Relaxed structures from a DFT study of an O vacancy near the interface of HfSiO4 on Si(001)

They can include metastable forms and reference structures, such as a clean host or a free molecule. Learned potentials proposed many of the starting structures, and made any amorphous part.

A periodic cell (H4Hf19O87Si123), relaxed in r2SCAN:
233
Lattice="10.8885 0 0 0 10.8885 0 -1.2979 0.0441 32.6726" pbc="T T T"
O 9.249 1.446 0.135
O 1.208 3.954 0.059
O 3.593 6.83 0.054
Si 4.826 5.786 0.426
Si 5.628 10.261 0.44
Si 0.252 5.239 0.451
Si 8.105 2.517 0.624
Si 7.436 8.67 0.618
Si 10.352 0.364 0.683
Si 2.284 2.901 0.741
Si 2.553 7.939 0.716
Si 9.327 4.201 1.724
Si 6.481 1.258 1.76
Si 6.453 6.891 1.784
Si 3.843 9.547 1.845
Si 3.846 4.169 1.899
Si 9.191 9.589 1.879
Si 1.044 1.431 2.037
Si 1.105 6.745 2.054
Si 5.194 2.707 3.149
Si 7.891 5.512 3.084
Si 2.471 0.018 3.225
Si 10.562 8.194 3.22
Si 7.857 0.047 3.276
Si 10.582 2.867 3.283
Si 5.127 8.171 3.274
Si 2.507 5.449 3.382
Si 6.565 4.111 4.496
Si 3.808 1.408 4.576
Si 9.225 1.449 4.598
Si 9.193 6.841 4.567
Si 1.083 9.55 4.565
Si 6.5 9.555 4.62
Si 1.08 4.125 4.685
Si 3.824 6.851 4.692
Si 10.616 0.059 5.915
Si 5.22 5.455 5.94
Si 5.146 0.048 5.963
Si 2.445 2.735 5.984
Si 7.88 2.795 5.953
Si 10.579 5.515 5.967
Si 2.427 8.224 5.982
Si 7.865 8.194 5.967
Si 1.073 1.383 7.34
Si 6.52 1.421 7.302
Si 3.825 4.123 7.3
Si 9.237 4.14 7.34
Si 1.059 6.871 7.324
Si 3.785 9.584 7.348
Si 9.253 9.582 7.281
Si 6.53 6.824 7.35
Si 7.888 0.048 8.642
Si 2.451 5.501 8.642
Si 2.427 0.043 8.723
Si -0.287 2.766 8.693
Si 5.175 2.779 8.671
Si 7.889 5.484 8.729
Si -0.288 8.239 8.672
Si 5.151 8.202 8.696
Si 3.823 1.431 10.029
Si 9.212 1.4 10.043
Si 1.105 4.154 10.015
Si 9.26 6.881 10.045
Si 6.545 9.576 10.027
Si 6.508 4.118 10.083
Si 3.779 6.84 10.062
Si 1.054 9.566 10.08
Si -0.33 0.045 11.415
Si 5.193 0.07 11.372
Si 7.852 2.735 11.442
Si 2.492 2.823 11.371
Si -0.252 5.52 11.376
Si 5.149 5.493 11.442
Si 2.415 8.194 11.437
Si 7.892 8.22 11.414
Si 1.091 1.463 12.636
Si 9.253 4.157 12.686
Si 3.837 9.594 12.697
Si 3.814 4.135 12.848
Si 1.06 6.837 12.837
Si 6.538 6.855 12.779
Si 9.203 9.578 12.829
Si 6.482 1.381 12.858
Si 2.448 0.11 13.95
Si -0.223 2.834 13.984
Si 7.905 5.449 14.103
Si 5.186 8.272 14.1
Si 2.45 5.497 14.218
Si -0.338 8.196 14.188
Si 7.819 10.89 14.246
Si 5.147 2.76 14.262
Si 9.312 1.482 15.301
Si 1.153 9.648 15.311
Si 3.643 1.389 15.518
Si 1.016 4.147 15.521
Si 3.883 6.904 15.484
Si 6.605 4.1 15.581
Si 9.168 6.821 15.557
Si 6.462 9.497 15.707
Si -0.114 0.227 16.59
Si 5.616 5.905 16.703
Si 2.64 8.491 16.692
Si 8.338 2.976 16.81
Si 2 2.488 16.884
Si -0.448 5.361 16.923
Si 7.319 7.566 16.896
Si 4.766 10.718 16.855
O 9.322 4.183 17.332
O 0.889 1.312 17.394
O 3.654 9.595 17.579
H 10.008 10.317 17.578
O 1.655 7.797 17.772
O 5.319 0.742 18.116
O 8.142 2.007 18.087
H 5.213 5.545 18.083
O 2.383 3.006 18.375
O 7.599 7.573 18.526
Hf 0.456 6.927 19.034
O 3.168 0.691 19.64
Si 4.791 1.035 19.605
O 3.976 7.682 19.726
O 10 8.448 19.709
O -0.339 0.408 19.783
Hf 8.822 1.66 19.913
Hf 1.508 2.086 19.945
O 9.715 5.787 19.944
O 1.387 9.319 20.029
Hf 3.312 9.492 20.04
O -0.159 3.212 20.133
O 1.848 6.124 20.098
O 5.107 2.48 20.218
O 4.299 5.048 20.208
O 7.486 0.34 20.284
Hf 8.254 7.277 20.356
Si -0.14 9.776 20.37
O 8.271 3.541 20.486
Si 3.406 6.372 20.516
O 5.191 10.573 20.514
Si 9.652 4.317 20.712
Si 4.217 3.636 20.987
O 2.685 3.164 21.077
O 7.622 8.973 21.296
Si 6.629 10.336 21.445
O 7.051 6.193 21.637
O 1.379 0.952 21.886
O -0.454 9.789 21.959
O 9.329 1.555 22.075
O 3.511 6.757 22.07
O 3.142 9.766 22.092
O 9.923 4.707 22.273
O 9.285 7.337 22.343
O 4.876 3.899 22.486
O 5.702 9.179 22.565
Si 2.645 0.321 22.739
O 6.904 0.521 22.663
O 3.833 1.355 22.911
Si 8.03 1.612 23.104
Hf -0.191 0.294 23.249
Si 9.651 6.01 23.209
Hf 7.326 7.948 23.184
O 7.355 3.063 23.34
Hf 6.572 4.977 23.291
Hf 4.113 8.133 23.335
O 5.679 6.886 23.845
O 8.235 5.886 24.046
O 2.073 7.954 24.022
O 1.827 10.9 24.113
Hf 4.563 2.682 24.197
O 0.035 6.142 24.172
O 8.912 0.936 24.328
O 7.808 9.099 24.644
Si 1.329 6.782 24.879
O -0.251 9.935 24.908
O 5.662 1.295 25.001
O 5.637 4.352 25.147
O 2.443 5.632 25.184
O 3.954 9.203 25.159
O 3.004 3.087 25.329
Hf 1.734 9.398 25.721
Hf 8.862 10.273 25.774
Si 2.525 4.369 26.201
O 0.958 7.636 26.202
Si 5.908 1.077 26.561
Si 4.512 9.261 26.686
O 7.44 0.638 26.889
O -1.068 1.15 26.924
O 1.066 4.273 26.923
O 5.643 8.159 27.052
O 5.041 10.725 27.071
Hf 5.715 4.406 27.204
O 1.181 10.609 27.19
O 5.647 2.477 27.293
O 3.592 4.595 27.429
O 8.984 9.134 27.387
O 3.145 9.085 27.517
O 7.628 4.715 27.719
Si 0.197 0.764 27.799
O 1.127 2.002 28.372
O 5.181 6.134 28.63
Si 5.794 7.641 28.61
Hf 8.397 1.081 28.651
Hf 0.598 4.088 28.771
O 9.568 3.199 28.86
Si 8.473 8.87 28.889
O 3.53 0.831 29.046
Si 8.65 4.593 28.97
O -0.92 5.603 29.049
O 7.379 7.661 28.984
O -0.599 0.294 29.166
O 7.835 10.25 29.436
O 5.256 3.799 29.527
Si 2.303 1.685 29.559
O 1.622 5.709 29.629
O 4.904 8.559 29.577
Hf 3.68 5.036 29.693
Hf 3.346 9.77 29.669
O 7.176 2.062 29.771
O -1.089 8.5 29.813
O 2.405 3.298 29.872
O 1.611 8.77 29.92
O 7.727 4.542 30.312
Si 6.553 3.39 30.416
Hf 0.184 7.016 30.393
O 1.566 0.667 30.595
Hf 0.183 10.1 30.734
O 3.973 5.387 31.579
O 3.848 10.265 31.558
O -0.949 6.106 31.713
O 6.114 3.192 31.949
H 6.563 8.313 31.92
O -1.05 10.803 32.034
O 0.399 8.434 32.052
H 1.692 2.243 32.321

A periodic cell (H4Hf19O87Si123, charge +1, net moment 1 μB), relaxed in r2SCAN:
233
Lattice="10.8885 0 0 0 10.8885 0 -1.2979 0.0441 32.6726" pbc="T T T"
O 9.244 1.446 0.145
O 1.204 3.953 0.065
O 3.591 6.829 0.069
Si 4.826 5.788 0.44
Si 0.25 5.239 0.459
Si 5.631 10.262 0.46
Si 8.101 2.516 0.632
Si 7.436 8.669 0.625
Si 10.35 0.366 0.692
Si 2.28 2.9 0.745
Si 2.553 7.938 0.732
Si 9.325 4.201 1.73
Si 6.48 1.258 1.771
Si 6.452 6.893 1.794
Si 3.842 4.167 1.904
Si 3.843 9.546 1.859
Si 9.19 9.588 1.885
Si 1.042 1.434 2.046
Si 1.104 6.741 2.065
Si 7.888 5.51 3.089
Si 2.467 0.018 3.231
Si 5.189 2.705 3.153
Si 10.558 8.191 3.223
Si 7.855 0.044 3.283
Si 10.577 2.868 3.29
Si 5.127 8.169 3.284
Si 2.505 5.444 3.389
Si 6.561 4.109 4.495
Si 3.804 1.406 4.578
Si 9.222 1.447 4.6
Si 9.19 6.839 4.567
Si 1.078 9.548 4.566
Si 6.498 9.554 4.624
Si 1.076 4.123 4.689
Si 3.821 6.848 4.696
Si 10.611 0.054 5.917
Si 5.217 5.449 5.943
Si 5.141 0.046 5.967
Si 2.442 2.731 5.989
Si 7.873 2.793 5.955
Si 10.573 5.514 5.97
Si 2.421 8.221 5.983
Si 7.862 8.19 5.971
Si 1.067 1.378 7.337
Si 6.513 1.419 7.301
Si 3.822 4.119 7.3
Si 9.231 4.137 7.336
Si 6.525 6.821 7.347
Si 1.053 6.87 7.321
Si 3.778 9.582 7.343
Si 9.249 9.579 7.281
Si 7.881 0.044 8.645
Si 2.446 5.499 8.642
Si 2.419 0.037 8.726
Si -0.293 2.761 8.691
Si 5.17 2.775 8.679
Si 7.883 5.479 8.731
Si -0.294 8.235 8.678
Si 5.143 8.199 8.693
Si 3.813 1.425 10.026
Si 9.205 1.398 10.037
Si 1.098 4.149 10.003
Si 9.25 6.876 10.041
Si 6.533 9.572 10.017
Si 6.504 4.116 10.083
Si 3.773 6.84 10.056
Si 1.049 9.56 10.079
Si -0.341 0.04 11.417
Si 5.181 0.063 11.375
Si 2.482 2.822 11.373
Si -0.257 5.511 11.374
Si 5.142 5.494 11.445
Si 2.411 8.188 11.446
Si 7.874 8.213 11.413
Si 7.852 2.73 11.451
Si 1.077 1.462 12.627
Si 9.253 4.154 12.687
Si 3.834 9.585 12.701
Si 6.472 1.376 12.848
Si 3.806 4.138 12.837
Si 1.053 6.823 12.83
Si 6.525 6.853 12.783
Si 9.183 9.572 12.812
Si 2.439 0.112 13.952
Si -0.226 2.828 14.009
Si 7.902 5.443 14.113
Si 5.177 8.267 14.13
Si 2.445 5.489 14.228
Si -0.361 8.183 14.166
Si 7.799 10.877 14.244
Si 5.146 2.769 14.252
Si 9.289 1.465 15.286
Si 1.122 9.629 15.263
Si 3.649 1.408 15.489
Si 1.021 4.141 15.54
Si 3.862 6.893 15.5
Si 6.603 4.094 15.58
Si 9.161 6.819 15.552
Si 6.457 9.505 15.726
Si -0.14 0.195 16.564
Si 5.608 5.895 16.714
Si 2.602 8.504 16.679
Si 8.342 2.956 16.829
Si 2.002 2.448 16.901
Si -0.453 5.361 16.936
Si 7.319 7.563 16.92
Si 4.733 10.738 16.855
O 0.871 1.284 17.32
O 9.318 4.177 17.321
O 3.593 9.644 17.44
H 9.998 10.308 17.582
O 1.549 7.831 17.706
O 8.187 1.984 18.105
H 5.225 5.481 18.083
O 5.222 0.74 18.157
O 2.413 2.88 18.409
O 7.634 7.562 18.539
Hf 0.468 6.93 19.035
O 3.972 7.666 19.271
Si 4.719 0.985 19.666
O 10.041 8.456 19.742
O -0.226 0.389 19.823
O 3.13 0.556 19.807
Hf 8.888 1.639 19.932
Hf 1.535 2.046 20.035
O 9.748 5.775 19.966
O 1.921 6.097 20.005
O 1.466 9.214 20.128
O -0.134 3.193 20.16
O 7.556 0.316 20.301
O 5.044 2.451 20.257
O 4.361 5.111 20.313
Si 3.484 6.468 20.259
Hf 3.403 9.309 20.317
Hf 8.296 7.277 20.376
Si -0.05 9.749 20.421
O 8.302 3.513 20.494
O 5.238 10.534 20.543
Si 9.674 4.303 20.735
Si 4.22 3.654 21.036
O 2.679 3.223 21.105
O 7.64 8.962 21.323
Si 6.681 10.35 21.466
O 7.096 6.183 21.641
O 3.565 7.419 21.611
O 1.379 1.017 21.995
O -0.397 9.794 22.001
O 9.362 1.557 22.101
O 9.919 4.706 22.299
O 3.183 9.878 22.294
O 9.313 7.345 22.357
O 4.892 3.926 22.528
O 5.754 9.232 22.63
O 6.925 0.561 22.664
Si 2.65 0.427 22.867
O 3.827 1.471 22.972
Si 8.06 1.626 23.124
Si 9.668 6.019 23.229
Hf 7.344 7.944 23.197
Hf -0.181 0.3 23.303
Hf 6.609 4.97 23.296
O 7.396 3.08 23.366
Hf 4.147 8.225 23.388
O 5.629 6.875 23.769
O 2.14 7.903 24.02
O 8.245 5.921 24.067
O 1.82 0.099 24.231
O 0.059 6.146 24.181
Hf 4.606 2.727 24.281
O 8.92 0.935 24.354
O 7.824 9.082 24.666
Si 1.359 6.769 24.895
O -0.243 9.918 24.945
O 5.687 1.287 25.019
O 5.678 4.398 25.172
O 2.456 5.604 25.197
O 3.968 9.258 25.19
O 3.034 3.079 25.404
Hf 1.739 9.412 25.767
Hf 8.866 10.268 25.804
Si 2.534 4.368 26.246
O 0.989 7.633 26.208
Si 5.924 1.09 26.585
Si 4.526 9.289 26.722
O 7.452 0.646 26.915
O -1.055 1.145 26.943
O 1.071 4.283 26.958
O 5.653 8.177 27.073
O 5.054 10.748 27.114
Hf 5.731 4.435 27.243
O 5.653 2.503 27.286
O 1.171 10.578 27.251
O 8.988 9.133 27.413
O 3.6 4.622 27.466
O 3.152 9.096 27.537
Si 0.202 0.765 27.831
O 7.641 4.73 27.752
O 1.141 2.003 28.387
Si 5.802 7.659 28.635
Hf 8.404 1.091 28.678
O 5.19 6.153 28.655
Hf 0.604 4.089 28.804
O 9.574 3.202 28.889
Si 8.479 8.878 28.918
Si 8.66 4.599 29.003
O 7.385 7.671 29.012
O 3.546 0.841 29.066
O -0.909 5.607 29.078
O -0.597 0.313 29.2
O 5.267 3.816 29.533
O 7.842 10.259 29.461
Si 2.316 1.69 29.576
O 4.91 8.581 29.595
Hf 3.683 5.047 29.712
O 1.63 5.713 29.655
Hf 3.348 9.784 29.696
O 7.171 2.07 29.783
O -1.08 8.508 29.835
O 2.413 3.303 29.894
O 1.619 8.77 29.946
O 7.735 4.543 30.343
Si 6.554 3.397 30.432
Hf 0.193 7.022 30.415
O 1.583 0.662 30.606
Hf 0.191 10.103 30.753
O 3.983 5.39 31.599
O 3.851 10.273 31.581
O -0.95 6.117 31.731
H 6.561 8.314 31.927
O 6.104 3.193 31.962
O 0.398 8.44 32.075
O -1.044 10.808 32.051
H 1.687 2.239 32.327

A periodic cell (H4Hf19O87Si123, charge +1, net moment 1 μB), relaxed in r2SCAN:
233
Lattice="10.8885 0 0 0 10.8885 0 -1.2979 0.0441 32.6726" pbc="T T T"
O 9.245 1.445 0.135
O 1.204 3.951 0.055
O 3.594 6.829 0.059
Si 0.251 5.239 0.441
Si 4.826 5.785 0.421
Si 5.627 10.261 0.438
Si 8.101 2.517 0.618
Si 7.435 8.668 0.61
Si 10.35 0.363 0.678
Si 2.281 2.898 0.733
Si 2.551 7.939 0.712
Si 9.326 4.201 1.716
Si 6.479 1.256 1.754
Si 6.452 6.891 1.777
Si 3.842 9.545 1.842
Si 3.843 4.166 1.891
Si 9.188 9.587 1.872
Si 1.042 1.431 2.033
Si 1.103 6.742 2.048
Si 5.19 2.703 3.14
Si 7.889 5.509 3.075
Si 2.468 0.016 3.218
Si 10.559 8.191 3.21
Si 7.853 0.045 3.269
Si 10.578 2.867 3.277
Si 5.126 8.168 3.268
Si 2.505 5.445 3.374
Si 6.562 4.108 4.482
Si 3.805 1.405 4.566
Si 9.222 1.447 4.587
Si 9.19 6.838 4.555
Si 1.079 9.547 4.554
Si 6.497 9.553 4.61
Si 1.077 4.122 4.676
Si 3.822 6.848 4.682
Si 10.611 0.055 5.906
Si 7.875 2.792 5.945
Si 5.218 5.449 5.931
Si 5.142 0.044 5.957
Si 2.442 2.731 5.977
Si 10.575 5.513 5.959
Si 2.423 8.221 5.973
Si 7.862 8.19 5.959
Si 1.068 1.379 7.327
Si 6.515 1.418 7.29
Si 3.822 4.12 7.288
Si 9.232 4.136 7.326
Si 6.526 6.82 7.336
Si 1.055 6.868 7.311
Si 3.78 9.581 7.335
Si 9.249 9.579 7.269
Si 7.883 0.044 8.636
Si 2.447 5.498 8.635
Si 2.421 0.038 8.717
Si -0.292 2.761 8.685
Si 5.17 2.774 8.668
Si 7.884 5.479 8.722
Si -0.293 8.235 8.666
Si 5.146 8.197 8.688
Si 3.815 1.426 10.018
Si 9.206 1.397 10.03
Si 1.1 4.149 9.999
Si 3.775 6.837 10.05
Si 9.253 6.877 10.031
Si 6.537 9.572 10.012
Si 6.504 4.115 10.071
Si 1.05 9.561 10.068
Si -0.337 0.038 11.411
Si 5.184 0.065 11.368
Si 7.849 2.73 11.442
Si 2.484 2.82 11.37
Si -0.256 5.514 11.369
Si 5.143 5.488 11.44
Si 2.411 8.189 11.436
Si 7.883 8.214 11.409
Si 1.08 1.458 12.624
Si 9.249 4.156 12.676
Si 3.833 9.588 12.691
Si 6.473 1.376 12.845
Si 3.808 4.132 12.838
Si 1.055 6.828 12.824
Si 6.529 6.85 12.77
Si 9.193 9.571 12.814
Si 2.441 0.108 13.954
Si -0.23 2.829 13.993
Si 7.902 5.444 14.107
Si 5.18 8.266 14.108
Si 2.444 5.492 14.219
Si -0.348 8.185 14.177
Si 7.805 10.88 14.24
Si 5.143 2.757 14.26
Si 9.294 1.47 15.285
Si 1.137 9.634 15.288
Si 3.641 1.393 15.507
Si 1.012 4.146 15.519
Si 9.165 6.817 15.55
Si 3.873 6.897 15.483
Si 6.601 4.096 15.575
Si 6.459 9.493 15.706
Si -0.136 0.207 16.573
Si 5.607 5.897 16.707
Si 2.624 8.493 16.692
Si 8.339 2.964 16.82
Si 1.989 2.471 16.892
Si -0.448 5.361 16.934
Si 7.317 7.559 16.908
Si 4.753 10.717 16.857
O 0.874 1.295 17.339
O 9.322 4.178 17.316
O 3.636 9.602 17.535
H 9.993 10.308 17.574
O 1.618 7.798 17.743
O 5.299 0.735 18.121
O 8.157 1.994 18.09
H 5.203 5.521 18.082
O 2.372 2.964 18.384
O 7.605 7.567 18.528
Hf 0.456 6.936 19.049
Si 4.779 1.027 19.617
O 3.973 7.69 19.63
O 3.16 0.658 19.666
O 10.003 8.454 19.717
O -0.308 0.404 19.791
Hf 8.841 1.651 19.928
O 9.723 5.786 19.947
Hf 1.517 2.086 19.999
O -0.148 3.212 20.144
O 1.868 6.12 20.072
O 1.399 9.282 20.052
Hf 3.326 9.475 20.134
O 5.095 2.478 20.215
O 4.319 5.059 20.21
O 7.502 0.333 20.29
Hf 8.258 7.275 20.372
Si -0.123 9.77 20.387
O 8.282 3.534 20.48
Si 3.429 6.396 20.467
O 5.203 10.575 20.528
Si 9.658 4.316 20.72
Si 4.232 3.648 20.996
O 2.696 3.186 21.092
O 7.628 8.972 21.305
Si 6.642 10.338 21.457
O 7.061 6.191 21.64
O 1.388 0.965 21.914
O 3.531 6.863 22
O -0.439 9.794 21.972
O 9.338 1.554 22.079
O 3.147 9.788 22.148
O 9.923 4.708 22.28
O 9.296 7.339 22.341
O 4.891 3.911 22.491
O 5.709 9.184 22.576
O 6.913 0.528 22.669
Si 2.651 0.348 22.784
O 3.841 1.379 22.921
Si 8.041 1.615 23.113
Si 9.662 6.015 23.214
Hf 7.336 7.948 23.196
Hf -0.186 0.293 23.274
O 7.373 3.068 23.347
Hf 6.588 4.975 23.306
Hf 4.131 8.14 23.366
O 5.684 6.884 23.851
O 2.092 7.953 24.036
O 8.246 5.901 24.053
O 1.827 0.04 24.151
Hf 4.574 2.696 24.217
O 0.049 6.148 24.171
O 8.922 0.938 24.335
O 7.812 9.107 24.647
Si 1.34 6.782 24.889
O -0.247 9.929 24.92
O 5.665 1.297 25.006
O 5.648 4.36 25.151
O 2.453 5.63 25.185
O 3.961 9.227 25.171
O 3.01 3.088 25.342
Hf 1.74 9.398 25.744
Hf 8.865 10.274 25.789
Si 2.527 4.371 26.209
O 0.966 7.633 26.212
Si 5.913 1.085 26.568
Si 4.52 9.276 26.698
O 7.444 0.643 26.892
O -1.065 1.149 26.927
O 1.066 4.279 26.924
O 5.65 8.171 27.061
O 5.045 10.739 27.089
Hf 5.72 4.417 27.216
O 1.173 10.595 27.215
O 5.655 2.488 27.293
O 3.593 4.6 27.436
O 8.98 9.13 27.393
O 3.149 9.09 27.524
O 7.63 4.726 27.727
Si 0.197 0.767 27.808
O 1.13 2.005 28.371
O 5.179 6.143 28.633
Si 5.795 7.649 28.619
Hf 8.396 1.089 28.657
Hf 0.598 4.091 28.772
O 9.569 3.206 28.863
Si 8.47 8.875 28.897
O 3.534 0.837 29.049
Si 8.652 4.6 28.977
O 7.378 7.666 28.998
O -0.917 5.61 29.052
O -0.603 0.307 29.177
O 7.834 10.257 29.44
O 5.26 3.809 29.524
Si 2.305 1.689 29.56
O 1.624 5.714 29.629
O 4.901 8.566 29.584
Hf 3.678 5.041 29.691
Hf 3.343 9.776 29.669
O 7.175 2.068 29.777
O -1.089 8.507 29.817
O 2.405 3.302 29.875
O 1.609 8.771 29.922
O 7.73 4.546 30.32
Si 6.553 3.397 30.416
Hf 0.185 7.02 30.386
O 1.569 0.668 30.593
Hf 0.184 10.103 30.732
O 3.977 5.387 31.58
O 3.844 10.27 31.561
O -0.949 6.111 31.712
O 6.108 3.198 31.95
H 6.563 8.311 31.914
O -1.047 10.802 32.038
O 0.399 8.436 32.054
H 1.689 2.235 32.317

A periodic cell (H4Hf19O87Si123, charge +2), relaxed in r2SCAN:
233
Lattice="10.8885 0 0 0 10.8885 0 -1.2979 0.0441 32.6726" pbc="T T T"
O 9.243 1.434 0.135
O 1.196 3.938 0.05
O 3.594 6.815 0.061
Si 0.251 5.232 0.434
Si 4.832 5.776 0.419
Si 5.635 10.255 0.446
Si 8.101 2.508 0.612
Si 7.436 8.66 0.605
Si 10.352 0.357 0.675
Si 2.276 2.887 0.722
Si 2.559 7.927 0.721
Si 9.325 4.195 1.705
Si 6.479 1.25 1.751
Si 6.45 6.886 1.773
Si 3.846 9.538 1.843
Si 3.839 4.155 1.88
Si 9.188 9.578 1.865
Si 1.039 1.426 2.03
Si 1.101 6.73 2.047
Si 5.182 2.692 3.131
Si 7.884 5.5 3.062
Si 2.463 0.005 3.211
Si 10.554 8.18 3.203
Si 7.852 0.036 3.262
Si 10.572 2.861 3.267
Si 5.127 8.159 3.265
Si 2.501 5.429 3.368
Si 6.547 4.107 4.461
Si 9.174 6.834 4.54
Si 1.064 9.544 4.54
Si 3.791 1.402 4.554
Si 9.21 1.447 4.571
Si 6.486 9.553 4.6
Si 1.064 4.119 4.665
Si 3.806 6.846 4.667
Si 5.127 0.039 5.947
Si 10.595 0.05 5.894
Si 7.857 2.792 5.926
Si 5.204 5.443 5.917
Si 10.556 5.506 5.946
Si 7.849 8.184 5.949
Si 2.428 2.723 5.969
Si 2.405 8.216 5.96
Si 1.041 1.379 7.309
Si 6.493 1.428 7.265
Si 3.798 4.126 7.267
Si 9.2 4.141 7.307
Si 6.494 6.828 7.316
Si 1.025 6.871 7.288
Si 3.75 9.587 7.316
Si 9.224 9.582 7.25
Si 7.855 0.049 8.617
Si 5.153 2.78 8.647
Si 2.418 5.501 8.614
Si 2.391 0.037 8.708
Si -0.328 2.755 8.668
Si 7.853 5.484 8.711
Si -0.321 8.231 8.652
Si 5.113 8.202 8.674
Si 3.786 1.443 9.981
Si 9.169 1.398 10.015
Si 1.051 4.159 9.96
Si 3.729 6.85 10.026
Si 9.204 6.894 10.012
Si 6.493 9.595 9.982
Si 6.467 4.131 10.055
Si 1.011 9.559 10.05
Si 2.446 2.83 11.323
Si -0.302 5.514 11.344
Si -0.381 0.018 11.403
Si 5.142 0.085 11.352
Si 7.817 2.734 11.427
Si 5.093 5.505 11.418
Si 2.367 8.191 11.434
Si 7.832 8.246 11.388
Si 1.055 1.453 12.558
Si 9.213 4.161 12.654
Si 6.469 6.888 12.727
Si 3.792 9.607 12.667
Si 6.425 1.403 12.824
Si 3.73 4.162 12.795
Si 0.987 6.829 12.803
Si 9.129 9.579 12.825
Si 2.385 0.11 13.945
Si -0.226 2.808 13.934
Si 7.841 5.479 14.04
Si 5.137 8.301 14.101
Si 5.064 2.795 14.202
Si 2.371 5.5 14.212
Si -0.437 8.143 14.183
Si 7.752 0.037 14.252
Si 9.276 1.523 15.245
Si 1.022 9.638 15.232
Si 3.741 6.987 15.438
Si 3.613 1.419 15.456
Si 0.956 4.119 15.502
Si 6.392 4.289 15.474
Si 9.097 6.728 15.57
Si 6.426 9.514 15.709
Si -0.214 0.209 16.529
O 7.217 3.555 16.701
Si 5.431 6.021 16.684
Si 2.495 8.549 16.658
Si 4.684 10.741 16.845
Si 1.966 2.428 16.898
Si 8.79 3.138 16.902
Si -0.626 5.123 16.926
Si 7.266 7.551 16.947
O 0.874 1.235 17.234
O 3.524 9.663 17.401
H 9.917 10.346 17.561
O 1.482 7.794 17.673
H 5.057 5.432 17.991
O 5.207 0.728 18.136
O 8.952 2.188 18.182
O 2.354 2.857 18.405
O 7.639 7.537 18.547
Hf 0.443 6.828 18.994
O 3.996 7.676 19.264
Si 4.741 0.99 19.661
O -0.78 8.405 19.749
O 3.158 0.561 19.828
O -0.142 0.358 19.866
O 9.76 5.748 20.027
O 1.943 6.085 19.952
Hf 9.008 1.618 20.052
Hf 1.574 2.047 20.108
O 1.529 9.189 20.128
O 7.594 0.326 20.244
O 5.084 2.461 20.228
Si 3.504 6.472 20.243
O -0.064 3.207 20.303
O 4.393 5.121 20.306
Hf 3.448 9.305 20.345
Hf 8.322 7.269 20.402
Si 0.019 9.704 20.439
O 5.278 10.546 20.53
O 8.345 3.484 20.588
Si 9.704 4.293 20.834
Si 4.282 3.664 21.032
O 2.743 3.23 21.125
O 7.684 8.975 21.312
Si 6.729 10.362 21.431
O 3.569 7.409 21.605
O 7.13 6.184 21.65
O 1.417 1.015 22.044
O -0.332 9.76 22.018
O 9.43 1.537 22.166
O 3.212 9.87 22.316
O 9.937 4.72 22.385
O 9.329 7.357 22.381
O 4.961 3.915 22.519
O 6.979 0.564 22.633
O 5.776 9.223 22.605
Si 2.691 0.417 22.903
O 3.874 1.456 22.983
Si 8.1 1.61 23.168
Hf 7.355 7.956 23.203
Hf -0.135 0.255 23.344
Hf 6.655 4.963 23.321
Si 9.684 6.051 23.284
O 7.448 3.068 23.412
Hf 4.17 8.212 23.39
O 5.65 6.868 23.765
O 2.172 7.895 24.04
O 8.255 5.955 24.105
O 0.065 6.186 24.24
O 1.864 0.082 24.268
Hf 4.656 2.719 24.28
O 8.948 0.89 24.383
O 7.83 9.081 24.677
Si 1.4 6.761 24.923
O 5.749 1.282 25.007
O -0.203 9.876 24.977
O 5.709 4.402 25.17
O 2.483 5.574 25.18
O 4.016 9.237 25.195
O 3.081 3.056 25.404
Hf 1.788 9.392 25.802
Hf 8.897 10.231 25.829
Si 2.565 4.345 26.237
O 1.068 7.608 26.256
Si 5.967 1.085 26.576
Si 4.577 9.287 26.724
O 7.483 0.62 26.923
O -1.026 1.116 26.946
O 1.101 4.26 26.945
O 5.707 8.189 27.095
O 5.073 10.76 27.099
Hf 5.76 4.435 27.242
O 5.701 2.501 27.273
O 1.196 10.541 27.294
O 9.002 9.091 27.429
O 3.625 4.61 27.461
O 3.203 9.09 27.541
Si 0.227 0.746 27.841
O 7.666 4.735 27.752
O 1.165 1.989 28.382
O 5.204 6.152 28.65
Hf 8.426 1.081 28.683
Si 5.826 7.654 28.653
Hf 0.627 4.076 28.79
O 9.596 3.196 28.881
Si 8.493 8.862 28.937
Si 8.685 4.594 29.002
O 3.575 0.833 29.063
O -0.883 5.6 29.073
O 7.403 7.655 29.054
O -0.58 0.311 29.213
O 5.292 3.813 29.517
O 7.863 10.25 29.468
Si 2.342 1.68 29.57
O 1.653 5.702 29.642
O 4.927 8.572 29.611
Hf 3.701 5.04 29.693
Hf 3.362 9.774 29.682
O 7.191 2.059 29.786
O -1.058 8.503 29.844
O 2.435 3.293 29.888
O 1.635 8.752 29.943
O 7.76 4.533 30.343
Si 6.573 3.392 30.421
Hf 0.216 7.013 30.397
O 1.608 0.649 30.598
Hf 0.213 10.093 30.75
O 3.998 5.381 31.587
O 3.857 10.268 31.574
O -0.938 6.115 31.718
O 6.107 3.19 31.948
H 6.561 8.303 31.909
O -1.027 10.801 32.047
O 0.408 8.433 32.072
H 1.68 2.22 32.308
